Tetragonal Mg3BeN2O from first principles

This crystal was modelled from Ca3BeN2O (P4/mmm; itself a constructed crystal) by replacing Ca by Mg.

Structure relaxed by r2SCAN in the program VASP. Also run on that structure: the hybrid HSE06 (Quantum ESPRESSO).

Computing times, on virtual CPUs of a shared AMD EPYC server
Method | k-points | One run
r2SCAN (VASP) | 8×8×4 | not given
rSCAN (VASP) | 8×8×4 | not given
TASK (VASP) | 8×8×4 | not given
HSE06 (Quantum ESPRESSO) | 5×5×2 | 4.3 min on 16 CPUs
DD-r2SCANH (VASP) | 5×5×2 | not given
One run is the wall time to compute the 7-atom cell from scratch, at fixed geometry with those k-points, plus any analysis of its bands, orbitals and charges, which differs between methods. One run of DD-r2SCANH (VASP) leaves out the run for its permittivity.

For the thermal conductivity, force constants were fitted to randomly displaced supercells, with k-meshes of their own, for the phonons' Boltzmann equation with three-phonon, four-phonon and isotope scattering. The crystal is perfect, ordered and at its 0 K volume, and conduction and scattering by electrons are left out. With r2SCAN or PBEsol, half of about 90 measured crystals came within a fifth and nine in ten within a factor of 2, not counting the softest and most anharmonic, for which no value is given. Where no program gave Born charges under r2SCAN, PBEsol's were used, which in eleven tests changed a value by up to 4%. A random alloy can conduct several times less than an ordered one, and tens of times less if its masses differ widely. A learned potential lacks long-range dipole forces, and is typically 10 to 25% from DFT.

data_Mg3BeN2O
_symmetry_space_group_name_H-M 'P4/mmm'
_symmetry_Int_Tables_number 123
_cell_length_a 3.07
_cell_length_b 3.07
_cell_length_c 7.548
_cell_angle_alpha 90
_cell_angle_beta 90
_cell_angle_gamma 90
loop_
_atom_site_label
_atom_site_fract_x
_atom_site_fract_y
_atom_site_fract_z
Be1 0 0 0.5
N1 0 0 0.2982
O1 0.5 0.5 0
Mg1 0 0 0
Mg2 0.5 0.5 0.2664

Band gap (eV): r2SCAN gives 1.81, HSE06 gives 2.37
Formation energy (eV/atom): r2SCAN gives −1.550
Volume per atom (Å³): r2SCAN gives 10.16
Mean lattice thermal conductivity at 300 K (W/(m K)): r2SCAN gives 19.2

In r2SCAN the gap is indirect; the valence edge is mainly N p; the conduction edge is mainly N s, Mg s and N p. The hybrid DD-r2SCANH in the program VASP disagrees on the band gap, giving 3.17 eV.

At 0 K, r2SCAN finds no imaginary vibration at the zone centre.